Relaxed structures: Fm-3m ThN(100) on Fm-3m ScB12(110)

6 cells of ThN(100) on 2 of ScB12(110), with [011] along [001]; the film is strained by +1.4% and −4.4% in the plane and +1.2% along its normal. The learned potential PET-MAD placed the film on the substrate, for up to three pairs of terminations. DFT then relaxed up to 6 Å on each side of the interface, with the rest of the substrate held and the rest of the film rigid, and the same atoms of each slab alone.

The interface (96 B, 30 N, 8 Sc and 30 Th atoms), relaxed in r2SCAN+rVV10:
164
Lattice="0 7.3983 0 -10.4628 0 0 0 0 34.56" pbc="T T F"
B -9.829 2.181 6.634
B -4.598 2.181 6.634
B -6.169 2.859 6.599
B -0.938 2.859 6.599
B -6.175 4.542 6.591
B -0.943 4.542 6.591
B -9.846 5.236 6.62
B -4.614 5.236 6.62
B -7.398 7.397 6.586
B -2.166 7.397 6.586
B -8.799 0.948 6.979
B -3.567 0.948 6.979
B -8.802 6.455 6.975
B -3.57 6.455 6.975
B -7.006 1.476 7.226
B -1.774 1.476 7.226
B -7.015 5.918 7.234
B -1.784 5.918 7.234
B -10.061 3.705 7.286
B -4.83 3.705 7.286
B -6.213 7.396 7.961
B -0.981 7.396 7.961
B -9.738 0.001 8.088
B -4.507 0.001 8.088
Sc -7.876 3.695 8.311
Sc -2.645 3.695 8.311
B -8.756 1.2 8.967
B -3.524 1.2 8.967
B -6.998 1.329 8.989
B -1.767 1.329 8.989
B -10.283 3.701 9.018
B -5.052 3.701 9.018
B -6.996 6.071 8.994
B -1.764 6.071 8.994
B -8.751 6.196 8.962
B -3.519 6.196 8.962
B -7.763 0 9.839
B -2.531 0 9.839
B -6.111 2.498 9.824
B -0.88 2.498 9.824
B -6.109 4.901 9.827
B -0.878 4.901 9.827
B -9.574 2.378 9.867
B -4.342 2.378 9.867
B -9.572 5.022 9.867
B -4.341 5.022 9.867
Sc -5.231 0 10.72
Sc 0 0 10.72
B -8.691 3.699 10.72
B -7.003 3.699 10.72
B -3.459 3.699 10.72
B -1.772 3.699 10.72
B -7.797 0 11.541
B -2.531 0 11.53
B -4.305 2.398 11.607
B -6.081 2.52 11.631
B -0.858 2.466 11.617
B -6.083 4.877 11.633
B -0.859 4.932 11.619
B -9.548 4.962 11.65
B -4.307 5.002 11.606
B -9.547 2.438 11.651
B -3.495 1.203 12.43
B -6.948 1.29 12.393
B -1.723 1.279 12.445
B -6.949 6.108 12.394
B -1.725 6.118 12.446
B -3.497 6.198 12.427
B -8.711 1.24 12.505
B -10.414 3.7 12.539
B -5.03 3.699 12.521
B -8.712 6.16 12.504
Sc -7.953 3.7 13.238
Sc -2.453 3.699 13.194
B -9.661 0 13.339
B -6.155 0 13.31
B -4.455 0 13.258
B -0.896 0 13.343
B -7.009 1.352 14.121
B -7.007 6.047 14.123
B -10.375 3.7 14.248
B -4.889 3.698 14.228
B -3.555 1.122 14.26
B -1.79 1.331 14.251
B -1.789 6.068 14.252
B -3.553 6.275 14.258
B -8.771 1.13 14.381
B -8.771 6.269 14.38
B -6.156 2.575 14.976
B -6.154 4.825 14.978
B -7.553 0 15.095
B -2.563 0 15.138
B -4.465 2.307 15.185
B -0.918 2.549 15.229
B -0.918 4.849 15.23
B -4.461 5.09 15.181
B -9.608 2.406 15.279
B -9.608 4.993 15.279
Sc -5.232 7.397 15.537
Sc -0.205 0 15.559
B -3.632 3.698 15.681
B -7.076 3.7 15.774
B -8.712 3.699 16.432
B -1.769 3.699 16.386
Th -3.347 1.827 17.621
Th -6.899 1.852 17.613
Th -6.903 5.548 17.614
Th -3.346 5.572 17.619
N -5.125 7.397 17.819
Th -10.352 1.892 17.905
Th -10.353 5.505 17.906
N -8.649 3.699 18.016
N -1.665 3.698 17.951
N -8.746 0 18.104
N -1.446 0 18.056
N -5.163 3.699 18.13
N -6.858 1.838 20.279
N -3.381 1.834 20.268
N -6.859 5.561 20.279
N -3.38 5.565 20.268
Th -5.118 -0.001 20.393
N -10.354 1.847 20.427
Th -5.123 3.699 20.418
N -10.354 5.551 20.428
Th -8.58 0 20.49
Th -1.655 0.001 20.486
Th -8.591 3.699 20.471
Th -1.667 3.7 20.457
N -8.607 0 23.04
N -5.119 0 23.04
N -1.631 0 23.04
Th -10.35 1.85 23.04
Th -6.863 1.85 23.04
Th -3.375 1.85 23.04
N -8.607 3.7 23.04
N -5.119 3.7 23.04
N -1.631 3.7 23.04
Th -10.35 5.549 23.04
Th -6.863 5.549 23.04
Th -3.375 5.549 23.04
Th -8.605 3.697 25.57
Th -5.117 3.697 25.57
Th -1.63 3.697 25.57
Th -8.605 7.396 25.57
Th -5.117 7.396 25.57
Th -1.63 7.396 25.57
N -10.348 1.851 25.716
N -6.861 1.851 25.716
N -3.373 1.851 25.716
N -10.348 5.55 25.716
N -6.861 5.55 25.716
N -3.373 5.55 25.716
N -8.604 0.004 28.031
N -5.117 0.004 28.031
N -1.629 0.004 28.031
N -8.604 3.704 28.031
N -5.117 3.704 28.031
N -1.629 3.704 28.031
Th -10.348 1.847 28.121
Th -6.86 1.847 28.121
Th -3.373 1.847 28.121
Th -10.348 5.547 28.121
Th -6.86 5.547 28.121
Th -3.373 5.547 28.121

The strained slab of Fm-3m ThN(100) alone (30 N and 30 Th atoms), relaxed in r2SCAN+rVV10:
60
Lattice="0 7.3983 0 -10.4628 0 0 0 0 24" pbc="T T F"
Th -10.296 1.847 6.878
Th -6.809 1.847 6.878
Th -3.321 1.847 6.877
N -8.552 3.697 6.874
N -5.064 3.697 6.876
N -1.577 3.697 6.876
Th -10.296 5.546 6.878
Th -6.809 5.546 6.879
Th -3.321 5.546 6.877
N -8.552 7.397 6.874
N -5.064 7.397 6.876
N -1.577 7.397 6.876
N -10.297 1.847 9.331
N -6.808 1.847 9.332
N -3.321 1.847 9.33
N -10.297 5.547 9.332
N -6.808 5.546 9.333
N -3.321 5.546 9.331
Th -8.552 3.697 9.463
Th -5.065 3.697 9.463
Th -1.577 3.697 9.463
Th -8.552 7.396 9.463
Th -5.065 7.396 9.463
Th -1.577 7.396 9.463
Th -10.296 1.847 11.999
Th -6.808 1.847 11.999
Th -3.32 1.847 11.999
N -8.552 3.697 11.999
N -5.064 3.697 11.999
N -1.577 3.697 11.999
Th -10.296 5.546 11.999
Th -6.808 5.546 11.999
Th -3.32 5.546 11.999
N -8.552 7.396 11.999
N -5.064 7.396 11.999
N -1.577 7.396 11.999
Th -8.55 3.694 14.529
Th -5.063 3.694 14.529
Th -1.575 3.694 14.529
Th -8.55 7.394 14.529
Th -5.063 7.394 14.529
Th -1.575 7.394 14.529
N -10.294 1.848 14.675
N -6.806 1.848 14.675
N -3.318 1.848 14.675
N -10.294 5.547 14.675
N -6.806 5.547 14.675
N -3.318 5.547 14.675
N -8.55 0.002 16.99
N -5.062 0.002 16.99
N -1.575 0.002 16.99
N -8.55 3.701 16.99
N -5.062 3.701 16.99
N -1.575 3.701 16.99
Th -10.293 1.845 17.08
Th -6.805 1.845 17.08
Th -3.318 1.845 17.08
Th -10.293 5.544 17.08
Th -6.805 5.544 17.08
Th -3.318 5.544 17.08

The interface (96 B, 30 N, 8 Sc and 30 Th atoms), relaxed in r2SCAN+rVV10:
164
Lattice="0 7.3983 0 -10.4628 0 0 0 0 35.84" pbc="T T F"
Sc -10.278 0.001 6.841
Sc -5.046 0.001 6.841
B -8.408 3.696 6.842
B -3.177 3.696 6.842
B -6.802 3.702 6.926
B -1.57 3.702 6.926
B -5.961 2.266 7.28
B -0.73 2.266 7.28
B -5.96 5.135 7.28
B -0.729 5.135 7.28
B -9.546 2.587 7.394
B -4.315 2.587 7.394
B -9.545 4.817 7.397
B -4.314 4.817 7.397
B -8.113 0.004 7.516
B -2.882 0.004 7.516
B -6.838 1.009 8.104
B -1.607 1.009 8.104
B -6.839 6.394 8.102
B -1.607 6.394 8.102
B -5.55 3.701 8.211
B -0.319 3.701 8.211
B -8.62 1.398 8.292
B -3.388 1.398 8.292
B -8.619 6.004 8.293
B -3.387 6.004 8.293
B -9.468 0.001 9.156
B -5.957 0.001 9.201
B -4.236 0.001 9.156
B -0.725 0.001 9.201
Sc -7.881 3.699 9.343
Sc -2.65 3.699 9.343
B -5.365 3.701 9.933
B -0.133 3.701 9.933
B -8.692 1.331 10.036
B -6.94 1.26 9.964
B -3.461 1.331 10.036
B -1.709 1.26 9.964
B -8.692 6.068 10.037
B -6.942 6.141 9.963
B -3.46 6.068 10.037
B -1.711 6.141 9.963
B -9.588 2.504 10.833
B -4.356 2.504 10.833
B -9.589 4.896 10.835
B -4.357 4.896 10.835
B -7.874 0.001 10.863
B -2.642 0.001 10.863
B -6.116 2.42 10.858
B -0.885 2.42 10.858
B -6.118 4.98 10.857
B -0.886 4.98 10.857
Sc -10.414 0.002 11.606
Sc -5.13 0 11.661
B -8.669 3.7 11.862
B -6.928 3.701 11.937
B -3.435 3.7 11.852
B -1.69 3.701 11.923
B -8.024 0.002 12.589
B -2.744 0 12.603
B -6.102 2.236 12.57
B -0.868 2.257 12.605
B -4.36 2.461 12.643
B -4.357 4.937 12.647
B -0.865 5.146 12.603
B -6.099 5.167 12.569
B -9.591 2.458 12.669
B -9.589 4.943 12.672
B -5.546 3.7 13.283
B -0.29 3.701 13.349
B -6.888 0.978 13.481
B -1.679 1.039 13.54
B -8.759 1.256 13.546
B -3.546 1.258 13.498
B -3.545 6.14 13.504
B -6.888 6.425 13.479
B -1.676 6.363 13.538
B -8.757 6.145 13.553
Sc -2.631 3.702 14.331
Sc -7.938 3.701 14.418
B -9.562 0.005 14.736
B -6.079 0.002 14.723
B -4.364 0.002 14.695
B -0.832 0.003 14.748
B -5.493 3.698 14.894
B -0.237 3.704 14.989
B -3.519 1.466 15.226
B -3.523 5.935 15.232
B -8.766 1.469 15.32
B -8.768 5.941 15.328
B -7.045 1.339 15.39
B -1.766 1.333 15.434
B -7.048 6.064 15.387
B -1.767 6.07 15.431
B -4.474 2.8 15.876
B -4.476 4.591 15.888
B -9.658 2.796 16.026
B -9.661 4.614 16.032
B -6.193 4.707 16.04
B -8.161 0.007 16.07
B -2.965 0.002 16.05
B -6.193 2.692 16.055
B -0.916 2.682 16.162
B -0.923 4.719 16.16
Th -10.416 7.364 17.462
Th -3.082 1.92 17.893
Th -3.087 5.501 17.888
Th -6.696 0.085 18.427
Th -10.105 3.699 18.58
Th -6.463 3.781 18.555
N -8.12 5.575 19.045
N -1.057 5.686 19.014
N -1.079 1.806 19.051
N -5.02 1.857 19.136
N -8.127 2.006 19.062
N -5.021 5.719 19.11
Th -8.32 5.643 21.348
Th -1.32 5.656 21.337
N -6.591 0.077 21.449
Th -8.314 1.911 21.372
Th -4.815 1.923 21.427
Th -1.327 1.89 21.363
N -10.073 3.772 21.369
Th -4.815 5.651 21.416
N -6.557 3.788 21.483
N -3.042 3.795 21.612
N -10.072 0.07 21.699
N -3.047 0.071 21.656
Th -10.049 0.08 24.08
Th -6.562 0.08 24.08
Th -3.074 0.08 24.08
N -8.306 1.93 24.08
N -4.818 1.93 24.08
N -1.33 1.93 24.08
Th -10.049 3.779 24.08
Th -6.562 3.779 24.08
Th -3.074 3.779 24.08
N -8.306 5.629 24.08
N -4.818 5.629 24.08
N -1.33 5.629 24.08
Th -8.304 1.927 26.609
Th -4.816 1.927 26.609
Th -1.329 1.927 26.609
Th -8.304 5.627 26.609
Th -4.816 5.627 26.609
Th -1.329 5.627 26.609
N -10.047 0.081 26.755
N -6.56 0.081 26.755
N -3.072 0.081 26.755
N -10.047 3.78 26.755
N -6.56 3.78 26.755
N -3.072 3.78 26.755
N -8.303 1.934 29.07
N -4.816 1.934 29.07
N -1.328 1.934 29.07
N -8.303 5.633 29.07
N -4.816 5.633 29.07
N -1.328 5.633 29.07
Th -10.047 0.078 29.16
Th -6.559 0.078 29.16
Th -3.071 0.078 29.16
Th -10.047 3.777 29.16
Th -6.559 3.777 29.16
Th -3.071 3.777 29.16
